Relaxed structures: F-43m InAs(110) on Cmcm BaPdS2(110)

4 cells of InAs(110) on 3 of BaPdS2(110), with [001] along [1-10]; the film is strained by +3.8% and −2.4% in the plane and −1.0% along its normal. The learned potential PET-MAD placed the film on the substrate, for up to three pairs of terminations. DFT then relaxed up to 6 Å on each side of the interface, with the rest of the substrate held and the rest of the film rigid, and the same atoms of each slab alone.

The interface (44 As, 24 Ba, 44 In, 24 Pd and 48 S atoms), relaxed in r2SCAN+rVV10:
184
Lattice="0 6.3187 0 -16.8144 0 0 0 0 60.48" pbc="T T F"
S -12.611 4.353 7.759
S -7.006 4.353 7.759
S -1.401 4.353 7.759
Ba -12.608 1.13 7.969
Ba -7.003 1.13 7.969
Ba -1.399 1.13 7.969
S -15.41 6.271 8.79
S -9.805 6.271 8.79
S -4.2 6.271 8.79
Pd -16.803 4.503 9.635
Pd -14.016 4.508 9.639
Pd -11.199 4.503 9.635
Pd -8.411 4.508 9.639
Pd -5.594 4.503 9.635
Pd -2.806 4.508 9.639
S -12.608 2.796 10.507
S -7.004 2.796 10.507
S -1.399 2.796 10.507
S -15.412 4.587 11.587
S -9.807 4.587 11.587
S -4.203 4.587 11.587
Ba -15.41 1.384 11.691
Ba -9.806 1.384 11.691
Ba -4.201 1.384 11.691
Ba -12.611 4.122 13.395
Ba -7.006 4.122 13.395
Ba -1.401 4.122 13.395
S -12.611 0.945 13.485
S -7.006 0.945 13.485
S -1.401 0.945 13.485
S -15.413 2.681 14.588
S -9.808 2.681 14.588
S -4.204 2.681 14.588
Pd -14.012 0.95 15.395
Pd -11.21 0.95 15.395
Pd -8.407 0.95 15.395
Pd -5.605 0.95 15.395
Pd -2.802 0.95 15.395
Pd 0 0.95 15.395
S -12.611 5.538 16.201
S -7.006 5.538 16.201
S -1.401 5.538 16.201
S -15.413 0.955 17.304
S -9.808 0.955 17.304
S -4.204 0.955 17.304
Ba -15.413 4.097 17.394
Ba -9.808 4.097 17.394
Ba -4.204 4.097 17.394
Ba -12.611 0.487 19.115
Ba -7.006 0.487 19.115
Ba -1.401 0.487 19.115
S -12.611 3.629 19.205
S -7.006 3.629 19.205
S -1.401 3.629 19.205
S -15.413 5.365 20.308
S -9.808 5.365 20.308
S -4.204 5.365 20.308
Pd -14.012 3.634 21.115
Pd -11.21 3.634 21.115
Pd -8.407 3.634 21.115
Pd -5.605 3.634 21.115
Pd -2.802 3.634 21.115
Pd 0 3.634 21.115
S -12.611 1.904 21.921
S -7.006 1.904 21.921
S -1.401 1.904 21.921
S -15.413 3.639 23.024
S -9.808 3.639 23.024
S -4.204 3.639 23.024
Ba -15.413 0.463 23.114
Ba -9.808 0.463 23.114
Ba -4.204 0.463 23.114
Ba -12.635 3.187 24.815
Ba -1.373 3.183 24.821
Ba -7.005 3.188 24.911
S -12.629 6.312 24.879
S -1.371 6.308 24.883
S -7.001 0.002 25.124
S -9.776 1.737 25.987
S -4.224 1.733 25.986
S -15.41 1.796 25.979
Pd -11.246 0.044 26.817
Pd -2.754 0.044 26.821
Pd -16.808 0.058 26.82
Pd -14.006 0.06 26.816
Pd -8.423 0.073 26.997
Pd -5.577 0.072 26.996
S -12.646 4.654 27.654
S -1.354 4.654 27.661
S -7.002 4.716 27.891
Ba -9.923 3.45 28.514
Ba -4.091 3.458 28.505
Ba -15.401 3.37 28.608
S -15.402 0.148 28.694
S -10.034 0.224 28.795
S -3.964 0.232 28.799
As -13.214 2.184 30.937
As -0.732 2.182 30.947
In -15.379 0.711 31.332
In -11.073 0.726 31.346
In -2.873 0.724 31.347
As -8.98 2.273 31.305
As -4.956 2.279 31.317
In -6.967 0.794 31.802
In -13.262 3.563 33.182
In -0.68 3.564 33.188
As -15.378 5.179 33.229
As -11.213 5.246 33.285
As -2.727 5.247 33.289
In -9.114 3.688 33.464
In -4.825 3.691 33.477
As -6.971 5.204 33.515
In -15.377 0.448 35.402
In -11.239 0.483 35.447
In -2.702 0.484 35.45
As -13.306 2.109 35.422
As -0.633 2.108 35.425
In -6.973 0.566 35.55
As -9.122 2.069 35.528
As -4.822 2.065 35.533
In -13.276 3.655 37.595
In -9.072 3.655 37.595
In -4.869 3.655 37.595
In -0.665 3.655 37.595
As -15.378 5.248 37.595
As -11.174 5.248 37.595
As -6.971 5.248 37.595
As -2.767 5.248 37.595
In -15.378 0.495 39.725
In -11.174 0.495 39.725
In -6.971 0.495 39.725
In -2.767 0.495 39.725
As -13.276 2.088 39.725
As -9.072 2.088 39.725
As -4.869 2.088 39.725
As -0.665 2.088 39.725
In -13.276 3.655 41.855
In -9.072 3.655 41.855
In -4.869 3.655 41.855
In -0.665 3.655 41.855
As -15.378 5.248 41.855
As -11.174 5.248 41.855
As -6.971 5.248 41.855
As -2.767 5.248 41.855
In -15.378 0.495 43.985
In -11.174 0.495 43.985
In -6.971 0.495 43.985
In -2.767 0.495 43.985
As -13.276 2.088 43.985
As -9.072 2.088 43.985
As -4.869 2.088 43.985
As -0.665 2.088 43.985
In -13.276 3.655 46.115
In -9.072 3.655 46.115
In -4.869 3.655 46.115
In -0.665 3.655 46.115
As -15.378 5.248 46.115
As -11.174 5.248 46.115
As -6.971 5.248 46.115
As -2.767 5.248 46.115
In -15.373 0.516 48.207
In -11.17 0.516 48.207
In -6.966 0.516 48.207
In -2.763 0.516 48.207
As -13.271 2.118 48.266
As -9.067 2.118 48.266
As -4.863 2.118 48.266
As -0.66 2.118 48.266
As -15.366 5.235 50.337
As -11.163 5.235 50.337
As -6.959 5.235 50.337
As -2.756 5.235 50.337
In -13.264 3.646 50.46
In -9.06 3.646 50.46
In -4.856 3.646 50.46
In -0.653 3.646 50.46
In -15.371 0.931 51.983
In -11.168 0.931 51.983
In -6.964 0.931 51.983
In -2.76 0.931 51.983
As -13.267 2.261 52.729
As -9.064 2.261 52.729
As -4.86 2.261 52.729
As -0.656 2.261 52.729

The strained slab of F-43m InAs(110) alone (44 As and 44 In atoms), relaxed in r2SCAN+rVV10:
88
Lattice="0 6.3187 0 -16.8144 0 0 0 0 35.84" pbc="T T F"
As -13.272 2.273 7.047
As -9.068 2.274 7.046
As -4.864 2.273 7.047
As -0.66 2.274 7.047
In -15.376 0.943 7.793
In -11.172 0.943 7.793
In -6.969 0.943 7.792
In -2.764 0.943 7.793
In -13.268 3.658 9.317
In -9.064 3.658 9.316
In -4.861 3.658 9.317
In -0.657 3.659 9.317
As -15.37 5.246 9.438
As -11.167 5.245 9.438
As -6.963 5.246 9.438
As -2.76 5.245 9.438
As -13.275 2.129 11.511
As -9.072 2.129 11.51
As -4.868 2.129 11.51
As -0.665 2.13 11.51
In -15.378 0.527 11.569
In -11.174 0.527 11.569
In -6.971 0.527 11.569
In -2.767 0.527 11.57
In -13.28 3.667 13.66
In -9.077 3.667 13.66
In -4.873 3.667 13.66
In -0.669 3.667 13.66
As -15.382 5.259 13.66
As -11.178 5.259 13.66
As -6.975 5.259 13.66
As -2.771 5.259 13.66
In -15.382 0.507 15.79
In -11.178 0.507 15.79
In -6.975 0.507 15.79
In -2.771 0.507 15.79
As -13.28 2.1 15.79
As -9.077 2.1 15.79
As -4.873 2.1 15.79
As -0.669 2.1 15.79
In -13.28 3.667 17.92
In -9.077 3.667 17.92
In -4.873 3.667 17.92
In -0.669 3.667 17.92
As -15.382 5.259 17.92
As -11.178 5.259 17.92
As -6.975 5.259 17.92
As -2.771 5.259 17.92
In -15.382 0.507 20.05
In -11.178 0.507 20.05
In -6.975 0.507 20.05
In -2.771 0.507 20.05
As -13.28 2.1 20.05
As -9.077 2.1 20.05
As -4.873 2.1 20.05
As -0.669 2.1 20.05
In -13.28 3.667 22.18
In -9.077 3.667 22.18
In -4.873 3.667 22.18
In -0.669 3.667 22.18
As -15.382 5.259 22.18
As -11.178 5.259 22.18
As -6.975 5.259 22.18
As -2.771 5.259 22.18
In -15.378 0.527 24.272
In -11.174 0.527 24.272
In -6.971 0.527 24.272
In -2.767 0.527 24.272
As -13.275 2.129 24.331
As -9.071 2.129 24.331
As -4.868 2.129 24.331
As -0.664 2.129 24.331
As -15.371 5.246 26.402
As -11.167 5.246 26.402
As -6.963 5.246 26.402
As -2.76 5.246 26.402
In -13.268 3.658 26.525
In -9.064 3.658 26.525
In -4.861 3.658 26.525
In -0.657 3.658 26.525
In -15.375 0.943 28.048
In -11.172 0.943 28.048
In -6.968 0.943 28.048
In -2.765 0.943 28.048
As -13.271 2.272 28.794
As -9.068 2.272 28.794
As -4.864 2.272 28.794
As -0.661 2.272 28.794
